Relaxed structures from a DFT study of interstitial O near the interface of SiO2 on Si(110)

They can include metastable forms and reference structures, such as a clean host or a free molecule. Learned potentials proposed many of the starting structures, and made any amorphous part.

A periodic cell (H6O74Si152, charge +1, net moment 1 μB), relaxed in r2SCAN:
232
Lattice="10.8886 0 0 0 11.5491 0 -0.1241 0.8352 31.0585" pbc="T T T"
Si 1.522 4.099 0.513
Si 1.503 0.324 0.596
Si 7.93 2.161 0.604
Si 7.961 6.086 0.628
Si 2.915 2.204 0.747
Si 2.867 6.048 0.668
Si 1.435 7.904 0.659
Si 2.725 9.872 0.69
Si 6.626 0.215 0.818
Si 6.673 4.137 0.833
Si 6.687 8.043 0.849
Si 8.074 9.932 0.794
Si 9.5 2.208 2.417
Si 0.031 4.119 2.417
Si 9.517 6.048 2.441
Si 0.017 0.303 2.481
Si -0.004 7.963 2.542
Si 9.541 9.918 2.612
Si 4.068 6.05 2.689
Si 3.988 9.893 2.682
Si 5.346 0.253 2.752
Si 4.05 2.216 2.777
Si 5.403 4.122 2.77
Si 5.383 7.999 2.768
Si 8.183 2.2 4.434
Si 8.187 6.048 4.448
Si 1.289 0.294 4.497
Si 1.282 4.137 4.459
Si 2.653 6.048 4.548
Si 1.292 7.975 4.524
Si 8.18 9.906 4.547
Si 6.81 0.282 4.568
Si 2.637 2.212 4.608
Si 6.83 4.133 4.592
Si 6.823 7.982 4.595
Si 2.635 9.902 4.574
Si 10.852 0.281 6.449
Si 9.49 2.21 6.408
Si 10.846 4.132 6.414
Si 9.488 6.064 6.423
Si 5.42 0.284 6.473
Si 4.048 2.217 6.49
Si 5.429 4.13 6.485
Si 4.049 6.057 6.455
Si 5.421 7.977 6.488
Si 10.852 7.975 6.467
Si 4.046 9.912 6.47
Si 9.498 9.912 6.486
Si 8.13 2.206 8.346
Si 1.324 4.14 8.349
Si 1.331 0.291 8.38
Si 6.76 0.29 8.401
Si 2.695 2.211 8.408
Si 6.766 4.139 8.411
Si 2.697 6.055 8.381
Si 8.127 6.059 8.357
Si 1.332 7.988 8.391
Si 6.759 7.99 8.421
Si 2.699 9.907 8.408
Si 8.127 9.907 8.399
Si -0.031 0.283 10.311
Si 5.405 0.284 10.328
Si 4.041 2.217 10.338
Si 9.487 2.214 10.274
Si -0.037 4.136 10.276
Si 5.41 4.135 10.336
Si 4.045 6.069 10.313
Si 9.489 6.071 10.282
Si -0.03 7.988 10.321
Si 9.491 9.916 10.317
Si 5.41 7.987 10.352
Si 4.039 9.916 10.353
Si 8.129 2.208 12.202
Si 1.317 4.147 12.207
Si 2.676 6.069 12.222
Si 8.135 6.069 12.21
Si 8.142 9.914 12.245
Si 6.765 11.835 12.243
Si 2.673 2.209 12.253
Si 6.771 4.147 12.255
Si 1.314 7.999 12.267
Si 6.771 8.002 12.281
Si 2.685 9.913 12.292
Si 1.311 11.837 12.256
Si 9.497 2.216 14.11
Si -0.042 4.136 14.126
Si 4.047 6.092 14.13
Si 9.49 6.077 14.13
Si 4.051 2.212 14.16
Si 5.384 4.146 14.167
Si -0.038 7.999 14.206
Si 5.4 8 14.211
Si 4.027 9.916 14.248
Si 9.482 9.915 14.182
Si -0.031 11.835 14.199
Si 5.401 11.834 14.166
Si 8.135 2.242 16.003
Si 1.402 4.132 15.983
Si 2.661 6.096 16.012
Si 8.075 6.059 15.998
Si 2.763 2.208 16.117
Si 6.723 4.14 16.092
Si 8.07 9.898 16.067
Si 1.349 11.869 16.124
Si 6.777 11.862 16.067
Si 1.282 8.009 16.173
Si 6.698 7.982 16.183
Si 2.69 9.917 16.224
Si 0.11 4.24 17.888
Si 9.476 6.011 17.851
Si 9.402 2.558 17.96
Si 3.934 6.046 17.96
Si 9.411 9.857 17.967
Si 5.483 11.829 18.024
Si 4.123 2.206 18.067
Si 5.366 4.204 18.058
Si 10.726 7.942 18.067
Si 0.085 11.55 18.088
Si 5.302 7.928 18.153
Si 4.073 9.97 18.2
O 10.056 1.235 18.625
O 8.25 3.054 18.991
H 3.206 2.164 19.245
O 8.503 5.742 19.165
O 1 4.27 19.288
O 2.971 6.03 19.295
O 1.091 11.231 19.311
O 6.481 11.741 19.327
O 8.543 10.067 19.354
O 6.189 4.464 19.477
O 6.093 7.663 19.587
Si 7.783 4.406 19.739
O 3.387 10.184 19.697
Si 1.869 5.286 20.214
Si 7.458 10.85 20.258
Si 0.336 7.877 20.378
Si 1.967 10.484 20.437
O 0.914 6.428 20.842
O 1.321 9.069 20.865
H 9.911 8.061 21.02
Si 6.121 8.186 21.115
O 6.655 9.713 21.085
O 8.238 4.243 21.252
O 8.123 11.873 21.313
O 2.562 4.471 21.405
O 1.994 11.414 21.743
O 4.646 8.2 21.794
O 7.02 7.212 22.072
O 3.131 2.068 22.352
O 4.989 3.958 22.356
Si 3.395 3.657 22.501
Si 8.736 4.619 22.727
Si 7.731 0.817 22.804
O 6.66 2.018 22.793
O 9.217 6.171 22.837
Si 2.112 0.956 22.936
O 9.964 3.683 23.164
Si 8.118 7.284 23.281
O 0.735 1.682 23.389
Si 6.115 3.407 23.397
Si 4.462 8.325 23.399
O 8.433 8.878 23.449
O 9.066 1.234 23.586
O 7.395 4.377 23.624
O 7.014 11.161 23.574
O 3.221 9.273 23.765
Si 10.235 2.279 23.935
O 2.954 4.035 24.024
O 4.131 6.851 24.003
O 5.837 8.909 24.04
Si 7.238 9.712 24.204
O 2.697 11.769 24.258
H 0.368 9.206 24.61
O 0.792 10.066 24.597
O 5.356 3.263 24.832
O 7.822 6.865 24.841
Si 2.39 10.254 24.753
Si 3.899 3.786 25.327
O 10.158 2.566 25.539
Si 3.611 6.687 25.532
O 2.008 6.963 25.621
O 7.605 9.927 25.764
O 10.293 7.176 25.908
O 9.086 4.898 26.114
O 3.989 5.216 26.091
Si 8.815 6.492 26.068
H 6.681 0.712 26.289
O 3.253 2.668 26.284
O 2.856 10.007 26.291
O 4.37 7.829 26.377
Si 9.48 3.448 26.715
Si 0.812 7.036 26.703
Si 6.77 10.889 26.784
O 5.306 10.269 26.96
Si 4.07 9.266 27.06
O 8.14 2.806 27.382
O 8.143 7.046 27.427
O 1.371 1.293 27.568
Si 2.648 2.267 27.711
O 0.887 5.749 27.652
O 1.024 8.295 27.683
O 10.483 3.577 27.985
O 7.472 10.864 28.244
O 9.861 12.02 28.341
O 2.182 3.614 28.492
O 9.686 9.415 28.497
O 3.741 1.473 28.612
Si 0.803 4.454 28.587
O 3.851 8.896 28.627
Si 7.459 3.353 28.746
O 7.378 4.952 28.707
Si 0.538 12.115 28.74
O 5.938 2.829 28.838
Si 7.418 6.552 28.773
Si 0.361 9.172 28.846
O 5.91 7.141 28.863
O 1.111 10.608 28.928
Si 8.931 10.798 28.878
Si 4.757 7.993 29.622
Si 4.809 2.049 29.674
O 8.306 2.911 30.075
O 0.563 4.865 30.138
O 8.295 6.986 30.084
O 0.667 1.331 30.168
O 0.475 8.496 30.311
O 3.763 6.991 30.427
O 5.525 0.884 30.54
O 8.862 10.883 30.49
O 5.506 8.995 30.647
H 3.549 10.711 30.612
O 4.018 3.031 30.694
H 5.582 5.031 30.767

A periodic cell (H6O74Si152), relaxed in r2SCAN:
232
Lattice="10.8886 0 0 0 11.5491 0 -0.1241 0.8352 31.0585" pbc="T T T"
Si 1.519 4.104 0.528
Si 1.498 0.323 0.608
Si 7.92 2.165 0.628
Si 7.954 6.087 0.626
Si 2.863 6.054 0.676
Si 1.436 7.905 0.665
Si 2.721 9.875 0.703
Si 6.626 0.212 0.836
Si 2.902 2.207 0.766
Si 6.665 4.14 0.844
Si 8.069 9.93 0.802
Si 6.684 8.041 0.851
Si 9.497 2.207 2.433
Si 0.025 4.123 2.429
Si 9.512 6.046 2.442
Si 0.008 0.305 2.488
Si 10.877 7.964 2.543
Si 9.537 9.915 2.618
Si 4.065 6.047 2.696
Si 3.988 9.89 2.692
Si 5.341 0.255 2.765
Si 4.046 2.213 2.789
Si 5.395 4.126 2.781
Si 5.378 7.999 2.769
Si 1.286 0.289 4.503
Si 8.177 2.203 4.45
Si 1.279 4.134 4.471
Si 8.181 6.049 4.453
Si 1.289 7.97 4.527
Si 6.81 0.278 4.578
Si 2.629 2.213 4.618
Si 6.828 4.128 4.598
Si 2.646 6.051 4.555
Si 6.821 7.977 4.595
Si 2.627 9.904 4.578
Si 8.174 9.906 4.553
Si 9.489 2.204 6.421
Si 10.84 4.134 6.423
Si 9.486 6.058 6.426
Si 5.414 0.284 6.48
Si 10.845 0.283 6.452
Si 4.047 2.211 6.495
Si 5.422 4.131 6.491
Si 4.047 6.051 6.461
Si 5.415 7.977 6.487
Si 10.846 7.975 6.471
Si 4.044 9.905 6.47
Si 9.496 9.905 6.489
Si 1.332 0.283 8.376
Si 6.76 0.282 8.406
Si 2.69 2.211 8.411
Si 8.122 2.207 8.356
Si 1.324 4.133 8.355
Si 6.763 4.132 8.416
Si 2.693 6.054 8.39
Si 8.119 6.059 8.359
Si 1.332 7.978 8.392
Si 6.757 7.981 8.418
Si 2.693 9.905 8.405
Si 8.12 9.905 8.399
Si -0.037 0.284 10.3
Si 5.403 0.283 10.33
Si 4.041 2.209 10.338
Si 9.486 2.207 10.282
Si -0.042 4.136 10.279
Si 5.403 4.133 10.34
Si 4.043 6.058 10.325
Si 9.483 6.059 10.283
Si -0.036 7.979 10.32
Si 5.404 7.984 10.347
Si 4.042 9.906 10.344
Si 9.496 9.906 10.308
Si 2.665 2.207 12.248
Si 8.129 2.209 12.215
Si 1.31 4.138 12.213
Si 2.679 6.062 12.245
Si 8.125 6.061 12.213
Si 8.145 9.91 12.233
Si 1.313 11.827 12.236
Si 6.772 11.823 12.243
Si 6.762 4.133 12.261
Si 1.313 7.981 12.264
Si 6.776 7.999 12.266
Si 2.673 9.904 12.271
Si 9.501 2.203 14.127
Si -0.035 4.139 14.142
Si 4.079 6.097 14.146
Si 9.482 6.065 14.132
Si 4.035 2.183 14.159
Si 5.377 4.123 14.178
Si -0.041 7.981 14.205
Si 5.412 8.013 14.195
Si 4.004 9.902 14.224
Si 9.488 9.902 14.167
Si -0.041 11.825 14.164
Si 5.383 11.816 14.15
Si 1.505 4.169 15.925
Si 8.128 2.195 16.022
Si 8.062 6.05 16.003
Si 2.726 2.17 16.106
Si 6.74 4.111 16.091
Si 2.74 6.123 16.061
Si 8.081 9.912 16.052
Si 1.266 11.848 16.125
Si 6.734 11.836 16.064
Si 1.267 7.975 16.184
Si 6.719 8.007 16.162
Si 2.634 9.911 16.185
Si 9.477 5.892 17.831
Si 0.369 4.402 17.895
Si 9.378 2.011 18.011
Si 4.085 2.196 18.047
Si 4.078 6.067 18.004
Si 9.379 9.826 17.986
Si 10.763 11.654 18.038
Si 5.419 11.803 18.025
Si 5.408 4.134 18.058
Si 10.667 7.888 18.066
Si 5.337 7.995 18.126
O 10.711 2.913 18.222
Si 3.956 9.978 18.168
O 8.32 2.606 19.108
O 8.583 5.365 19.115
H 3.186 2.192 19.24
O 1.247 4.727 19.227
O 6.404 11.678 19.341
O 8.48 10.018 19.364
O 0.84 11.639 19.375
O 6.285 4.17 19.468
O 3.334 6.201 19.477
O 6.142 7.709 19.558
O 3.064 10.226 19.552
Si 7.877 4.042 19.729
Si 2.103 5.568 20.299
Si 7.406 10.815 20.267
Si 0.28 7.958 20.359
Si 1.725 10.701 20.353
O 0.91 9.383 20.81
O 1.205 6.747 20.936
H 9.838 7.868 20.986
Si 6.116 8.163 21.106
O 6.629 9.699 21.143
O 8.316 4.018 21.264
O 8.092 11.86 21.293
O 2.602 4.612 21.485
O 1.966 11.513 21.717
O 4.633 8.159 21.771
O 7.003 7.174 22.056
O 3.106 2.153 22.347
O 5.014 3.976 22.388
Si 3.413 3.729 22.539
Si 8.764 4.55 22.708
Si 7.733 0.802 22.795
O 6.627 1.972 22.822
O 9.201 6.117 22.755
Si 2.131 1.011 22.938
O 10.021 3.7 23.232
Si 8.122 7.23 23.247
Si 6.127 3.384 23.416
Si 4.465 8.306 23.378
O 8.447 8.825 23.418
O 9.083 1.253 23.531
O 0.755 1.677 23.47
O 7.426 4.329 23.61
O 7.076 11.13 23.588
O 3.238 9.278 23.731
H 0.434 9.633 23.883
Si 10.243 2.276 23.973
O 4.13 6.843 24.003
O 5.848 8.889 24.005
O 2.984 4.064 24.072
Si 7.261 9.663 24.189
O 2.764 11.775 24.208
O 0.839 9.97 24.685
Si 2.43 10.268 24.729
O 7.838 6.812 24.806
O 5.382 3.261 24.86
Si 3.934 3.799 25.369
Si 3.619 6.688 25.539
O 10.12 2.517 25.577
O 2.016 6.924 25.625
O 7.615 9.853 25.755
O 10.283 7.134 25.909
O 9.062 4.864 26.122
O 4.043 5.234 26.119
Si 8.809 6.461 26.063
H 6.761 12.219 26.244
O 3.277 2.681 26.314
O 2.88 10.051 26.271
O 4.367 7.857 26.355
Si 9.461 3.427 26.745
Si 0.808 7.038 26.691
Si 6.806 10.853 26.763
O 5.323 10.282 26.938
Si 4.078 9.29 27.051
O 8.127 2.785 27.415
O 8.113 7.028 27.405
O 1.367 1.307 27.569
Si 2.646 2.277 27.734
O 0.876 5.762 27.665
O 1.036 8.302 27.66
O 10.477 3.58 28
O 7.49 10.834 28.228
O 9.865 12.012 28.346
O 2.175 3.628 28.5
O 9.702 9.407 28.499
O 3.726 1.472 28.637
Si 0.794 4.468 28.6
O 3.859 8.915 28.614
O 7.361 4.947 28.704
Si 0.543 12.115 28.743
Si 7.441 3.349 28.771
Si 7.401 6.547 28.767
Si 0.381 9.17 28.835
O 5.92 2.829 28.852
O 5.894 7.142 28.852
O 1.125 10.61 28.91
Si 8.942 10.784 28.884
Si 4.751 8.003 29.62
Si 4.797 2.048 29.699
O 8.293 2.914 30.094
O 8.28 6.983 30.073
O 0.671 1.327 30.171
O 0.554 4.871 30.151
O 0.5 8.497 30.299
O 3.749 7.01 30.421
O 8.855 10.873 30.491
O 5.521 0.884 30.555
O 5.51 9.001 30.638
H 3.539 10.709 30.62
O 4.006 3.033 30.71
H 5.577 5.034 30.776

A periodic cell (H6O74Si152), relaxed in r2SCAN:
232
Lattice="10.8886 0 0 0 11.5491 0 -0.1241 0.8352 31.0585" pbc="T T T"
Si 1.53 4.103 0.534
Si 1.509 0.323 0.604
Si 7.93 2.166 0.627
Si 7.962 6.089 0.632
Si 2.869 6.054 0.678
Si 1.441 7.907 0.662
Si 2.731 9.875 0.697
Si 6.634 0.216 0.835
Si 2.911 2.206 0.77
Si 6.675 4.14 0.839
Si 6.693 8.045 0.848
Si 8.077 9.936 0.8
Si 9.509 2.203 2.427
Si 0.035 4.12 2.431
Si 9.525 6.045 2.44
Si 0.018 0.3 2.483
Si 0 7.962 2.543
Si 9.547 9.911 2.615
Si 4.074 6.048 2.696
Si 3.998 9.888 2.687
Si 5.351 0.253 2.764
Si 4.058 2.21 2.79
Si 5.402 4.125 2.771
Si 5.39 7.999 2.767
Si 8.19 2.197 4.441
Si 8.194 6.044 4.446
Si 1.299 0.282 4.497
Si 1.294 4.128 4.47
Si 1.303 7.966 4.524
Si 6.823 0.272 4.575
Si 2.64 2.206 4.618
Si 6.84 4.123 4.581
Si 2.659 6.047 4.556
Si 6.834 7.971 4.592
Si 2.642 9.898 4.573
Si 8.187 9.901 4.553
Si 10.861 0.272 6.446
Si 9.507 2.195 6.407
Si 10.857 4.125 6.421
Si 9.504 6.05 6.415
Si 5.429 0.275 6.477
Si 4.06 2.201 6.495
Si 5.435 4.122 6.468
Si 4.061 6.042 6.46
Si 5.43 7.968 6.486
Si 10.861 7.968 6.466
Si 4.061 9.897 6.463
Si 9.511 9.896 6.487
Si 8.142 2.195 8.337
Si 8.138 6.048 8.341
Si 1.348 0.267 8.37
Si 6.78 0.271 8.401
Si 2.704 2.196 8.414
Si 1.341 4.12 8.356
Si 6.782 4.12 8.38
Si 2.708 6.044 8.392
Si 1.35 7.97 8.386
Si 6.776 7.968 8.415
Si 2.714 9.893 8.398
Si 8.137 9.893 8.399
Si 4.059 2.191 10.341
Si 9.509 2.186 10.258
Si -0.026 4.121 10.28
Si 5.419 4.118 10.289
Si 4.061 6.045 10.325
Si 9.508 6.052 10.259
Si -0.011 7.971 10.316
Si 5.426 7.967 10.346
Si 4.071 9.891 10.331
Si 9.506 9.888 10.315
Si -0.018 11.81 10.295
Si 5.424 11.818 10.325
Si 8.145 2.18 12.178
Si 1.339 4.123 12.21
Si 6.799 4.118 12.175
Si 8.151 6.053 12.18
Si 8.154 9.887 12.247
Si 1.343 11.796 12.226
Si 6.78 11.803 12.247
Si 2.683 2.187 12.258
Si 2.7 6.046 12.253
Si 1.349 7.979 12.256
Si 6.778 7.973 12.282
Si 2.716 9.892 12.26
Si 9.563 2.162 14.05
Si -0.012 4.113 14.132
Si 5.415 4.101 14.062
Si 9.546 6.069 14.068
Si 4.055 2.182 14.174
Si 4.067 6.047 14.179
Si 0.003 7.982 14.197
Si 5.395 7.979 14.217
Si 4.019 9.892 14.237
Si 9.488 9.88 14.189
Si -0.001 11.787 14.157
Si 5.4 11.816 14.167
Si 6.923 4.085 15.828
Si 8.122 6.079 15.903
Si 8.261 2.158 15.963
Si 1.41 4.097 16.019
Si 2.757 2.175 16.144
Si 2.712 6.031 16.113
Si 8.034 9.897 16.064
Si 1.308 11.851 16.128
Si 6.758 11.866 16.08
Si 1.278 7.936 16.203
Si 6.681 7.959 16.194
Si 2.639 9.883 16.194
O 6.034 4.081 17.189
Si 9.408 5.916 17.819
Si 9.559 2.319 17.949
Si 0.1 4.186 17.922
Si 10.617 7.934 18.049
Si 9.377 9.946 17.957
Si 5.423 11.801 18.038
Si 10.793 11.808 18.055
Si 3.942 2.079 18.218
Si 3.88 6.032 18.178
Si 5.268 7.914 18.185
Si 3.969 9.956 18.169
Si 5.145 4.073 18.538
O 8.383 2.741 19.043
O 8.336 5.485 19.012
H 2.921 1.799 19.265
O 0.951 4.345 19.346
O 2.793 6.245 19.401
O 8.502 10.097 19.354
O 0.794 11.551 19.419
O 6.39 11.703 19.367
O 3.088 10.251 19.548
O 6.104 7.693 19.607
Si 7.854 4.113 19.737
O 6.23 4.085 19.774
Si 1.732 5.412 20.294
Si 7.417 10.852 20.273
Si 0.151 7.946 20.353
Si 1.73 10.626 20.369
O 1.039 9.23 20.804
O 0.745 6.529 20.919
H 9.702 8.096 20.957
Si 6.101 8.198 21.137
O 6.663 9.714 21.142
O 8.525 4.122 21.191
O 8.09 11.901 21.305
O 2.457 4.601 21.479
O 1.939 11.458 21.731
O 4.611 8.24 21.787
O 6.957 7.206 22.109
O 3.015 2.146 22.334
O 4.889 4.006 22.343
Si 3.297 3.727 22.525
O 6.557 2.029 22.731
Si 8.78 4.626 22.687
Si 7.672 0.865 22.782
O 9.193 6.197 22.79
Si 2.05 0.99 22.926
Si 6.058 3.444 23.324
O 9.994 3.775 23.306
Si 8.088 7.279 23.285
O 0.664 1.671 23.415
Si 4.427 8.359 23.394
O 7.358 4.4 23.458
O 8.395 8.874 23.46
O 8.976 1.358 23.566
O 7.008 11.194 23.577
O 3.18 9.296 23.765
Si 10.197 2.316 23.982
O 4.11 6.88 23.997
O 5.797 8.955 24.037
O 2.911 4.06 24.071
Si 7.211 9.736 24.198
O 2.678 11.805 24.233
H 0.353 9.249 24.638
O 0.772 10.111 24.623
O 5.359 3.322 24.793
O 7.815 6.832 24.839
Si 2.374 10.296 24.754
Si 3.908 3.816 25.338
Si 3.604 6.712 25.531
O 10.134 2.523 25.595
O 1.999 6.963 25.625
O 7.581 9.944 25.758
O 10.283 7.157 25.904
O 9.069 4.877 26.128
O 4.007 5.249 26.095
Si 8.806 6.472 26.073
H 6.67 0.731 26.288
O 3.304 2.686 26.307
O 2.86 10.052 26.287
O 4.358 7.866 26.362
Si 0.801 7.035 26.706
Si 9.466 3.436 26.753
Si 6.765 10.91 26.79
O 5.302 10.294 26.984
Si 4.061 9.294 27.066
O 8.127 2.796 27.413
O 8.136 7.043 27.424
O 1.383 1.311 27.56
Si 2.663 2.281 27.722
O 0.876 5.755 27.662
O 1.012 8.306 27.668
O 10.477 3.584 28.012
O 7.484 10.89 28.238
O 9.874 12.035 28.342
O 2.186 3.631 28.487
O 9.69 9.433 28.494
O 3.738 1.476 28.631
Si 0.802 4.462 28.605
O 3.841 8.901 28.625
O 7.369 4.956 28.704
Si 0.553 12.127 28.736
Si 7.446 3.358 28.773
Si 7.41 6.555 28.776
Si 0.365 9.184 28.842
O 5.924 2.84 28.853
O 5.901 7.149 28.851
O 1.122 10.617 28.906
Si 8.94 10.817 28.882
Si 4.753 8 29.624
Si 4.804 2.053 29.698
O 8.3 2.917 30.091
O 8.29 6.988 30.08
O 0.689 1.337 30.164
O 0.571 4.872 30.153
O 0.485 8.509 30.304
O 3.763 6.998 30.428
O 8.866 10.896 30.491
O 5.528 0.889 30.553
O 5.514 9.001 30.637
H 3.547 10.71 30.613
O 4.009 3.037 30.708
H 5.595 5.034 30.763

A periodic cell (H6O74Si152, charge -1, net moment 1 μB), relaxed in r2SCAN:
232
Lattice="10.8886 0 0 0 11.5491 0 -0.1241 0.8352 31.0585" pbc="T T T"
Si 1.52 4.104 0.522
Si 1.508 0.329 0.61
Si 7.932 2.164 0.616
Si 7.961 6.088 0.641
Si 2.863 6.053 0.681
Si 1.438 7.909 0.663
Si 2.727 9.878 0.701
Si 6.63 0.217 0.827
Si 2.914 2.213 0.759
Si 6.675 4.137 0.843
Si 8.075 9.935 0.805
Si 6.692 8.043 0.859
Si 9.503 2.207 2.424
Si 0.031 4.122 2.426
Si 9.522 6.048 2.447
Si 0.017 0.308 2.487
Si -0.004 7.967 2.543
Si 9.544 9.918 2.618
Si 4.069 6.049 2.697
Si 3.994 9.893 2.689
Si 5.349 0.259 2.757
Si 4.053 2.216 2.783
Si 5.402 4.127 2.777
Si 5.383 8.002 2.773
Si 8.186 2.204 4.443
Si 1.292 0.291 4.504
Si 1.285 4.135 4.47
Si 8.19 6.05 4.454
Si 1.296 7.973 4.526
Si 6.817 0.28 4.572
Si 2.636 2.215 4.613
Si 6.835 4.129 4.594
Si 2.653 6.052 4.556
Si 6.828 7.979 4.597
Si 2.636 9.906 4.576
Si 8.182 9.909 4.553
Si 9.495 2.204 6.414
Si 10.848 4.133 6.424
Si 9.494 6.058 6.426
Si 5.422 0.286 6.474
Si 10.854 0.284 6.453
Si 4.055 2.212 6.49
Si 5.431 4.131 6.486
Si 4.055 6.051 6.46
Si 5.423 7.978 6.489
Si 10.854 7.977 6.469
Si 4.053 9.907 6.467
Si 9.504 9.906 6.489
Si 8.133 2.207 8.349
Si 1.342 0.283 8.377
Si 6.766 0.285 8.4
Si 2.7 2.211 8.406
Si 1.332 4.131 8.356
Si 6.771 4.13 8.41
Si 2.702 6.053 8.389
Si 8.126 6.059 8.357
Si 1.342 7.979 8.388
Si 6.765 7.983 8.421
Si 2.705 9.905 8.402
Si 8.126 9.909 8.397
Si -0.026 0.283 10.301
Si 5.41 0.283 10.326
Si 4.049 2.209 10.333
Si 9.492 2.203 10.276
Si -0.035 4.132 10.281
Si 5.416 4.131 10.336
Si 4.054 6.057 10.321
Si 9.497 6.058 10.274
Si -0.032 7.983 10.31
Si 4.05 9.904 10.342
Si 9.501 9.91 10.308
Si 5.416 7.982 10.354
Si 2.668 2.212 12.24
Si 8.147 2.195 12.216
Si 1.314 4.14 12.22
Si 6.789 4.13 12.247
Si 2.681 6.068 12.232
Si 8.149 6.056 12.204
Si 8.155 9.913 12.236
Si 1.318 11.827 12.245
Si 6.775 11.823 12.239
Si 1.308 7.983 12.254
Si 6.798 7.987 12.269
Si 2.676 9.896 12.266
Si 4.063 2.211 14.127
Si 9.491 2.198 14.144
Si -0.046 4.121 14.142
Si 5.397 4.145 14.15
Si 4.066 6.089 14.136
Si 9.498 6.062 14.13
Si 5.367 11.813 14.131
Si -0.04 7.988 14.198
Si 5.44 7.989 14.202
Si 4.045 9.873 14.192
Si 9.491 9.909 14.177
Si -0.022 11.827 14.187
Si 8.11 2.199 16.028
Si 1.404 4.096 15.992
Si 2.667 6.06 16.024
Si 8.092 6.053 16.005
Si 6.718 11.861 16.026
Si 2.775 2.181 16.078
Si 6.755 4.117 16.053
Si 8.079 9.959 16.062
Si 1.436 11.794 16.058
Si 1.276 7.973 16.168
Si 6.745 7.999 16.189
Si 2.721 9.839 16.157
Si 0.136 4.31 17.89
Si 9.495 6.071 17.859
Si 4.125 2.189 18.029
Si 5.416 4.157 18.006
Si 3.988 6.012 17.952
Si 10.662 8.091 18.023
Si 9.401 10.131 17.975
Si 0.209 11.744 18.025
Si 5.434 11.782 18.008
Si 5.321 7.92 18.141
Si 4.033 9.926 18.159
Si 8.862 1.717 18.253
O 10.555 1.73 18.255
O 8.629 3.158 19.028
H 3.205 2.196 19.207
O 8.516 5.808 19.178
O 1.018 4.309 19.294
O 3.062 5.994 19.32
O 6.308 4.318 19.399
O 8.51 10.036 19.373
O 1.049 11.384 19.37
O 6.282 11.62 19.418
O 6.092 7.666 19.6
O 3.279 10.119 19.638
Si 7.894 4.404 19.702
Si 1.893 5.328 20.204
Si 0.288 7.924 20.312
Si 7.418 10.837 20.252
Si 1.911 10.524 20.416
O 0.962 6.512 20.784
O 1.172 9.169 20.893
H 9.862 8.001 20.98
Si 6.136 8.177 21.123
O 6.708 9.684 21.157
O 8.216 4.291 21.262
O 8.073 11.897 21.296
O 2.525 4.521 21.448
O 4.656 8.204 21.804
O 2.03 11.416 21.761
O 7.01 7.194 22.104
O 3.122 2.106 22.368
O 4.976 3.994 22.37
Si 3.379 3.699 22.512
Si 8.736 4.634 22.726
Si 7.706 0.832 22.79
O 6.633 2.03 22.801
Si 2.121 0.973 22.935
O 9.229 6.18 22.872
O 9.967 3.693 23.158
Si 8.118 7.288 23.296
O 0.724 1.669 23.394
Si 6.109 3.43 23.396
Si 4.474 8.336 23.402
O 8.44 8.883 23.462
O 9.054 1.248 23.558
O 7.402 4.376 23.637
O 7.016 11.177 23.587
O 3.243 9.3 23.768
Si 10.225 2.288 23.924
H 0.428 9.583 23.929
O 2.949 4.061 24.045
O 4.136 6.867 24.014
O 5.842 8.921 24.06
Si 7.244 9.723 24.207
O 2.697 11.784 24.264
O 0.829 9.919 24.733
O 5.356 3.282 24.837
Si 2.411 10.264 24.766
O 7.804 6.874 24.854
Si 3.903 3.805 25.339
O 10.139 2.567 25.531
Si 3.606 6.698 25.538
O 2.004 6.95 25.616
O 7.614 9.943 25.768
O 10.275 7.161 25.917
O 9.055 4.894 26.115
O 4.003 5.233 26.105
Si 8.8 6.492 26.077
H 6.669 0.717 26.295
O 3.262 2.681 26.291
O 2.878 10.055 26.306
O 4.352 7.848 26.384
Si 9.471 3.452 26.714
Si 0.803 7.06 26.688
Si 6.779 10.896 26.793
O 5.324 10.262 26.985
Si 4.07 9.281 27.078
O 8.144 2.8 27.393
O 8.129 7.049 27.435
O 1.37 1.313 27.569
Si 2.649 2.285 27.719
O 0.884 5.781 27.66
O 1.031 8.318 27.666
O 10.489 3.597 27.97
O 7.486 10.884 28.247
O 9.869 12.033 28.351
O 2.183 3.639 28.483
O 9.696 9.429 28.495
O 3.737 1.486 28.617
Si 0.802 4.48 28.586
O 3.848 8.903 28.64
O 7.374 4.951 28.7
Si 0.547 12.129 28.747
O 5.935 2.832 28.836
Si 7.458 3.353 28.756
Si 7.409 6.551 28.783
Si 0.373 9.184 28.839
O 5.898 7.138 28.865
O 1.122 10.622 28.917
Si 8.943 10.808 28.889
Si 4.755 7.995 29.636
Si 4.807 2.058 29.685
O 8.305 2.913 30.079
O 0.561 4.873 30.139
O 8.289 6.982 30.088
O 0.68 1.343 30.172
O 0.491 8.507 30.3
O 3.761 6.995 30.434
O 5.526 0.892 30.542
O 8.868 10.884 30.497
O 5.516 8.998 30.645
H 3.543 10.714 30.615
O 4.012 3.041 30.694
H 5.595 5.038 30.768
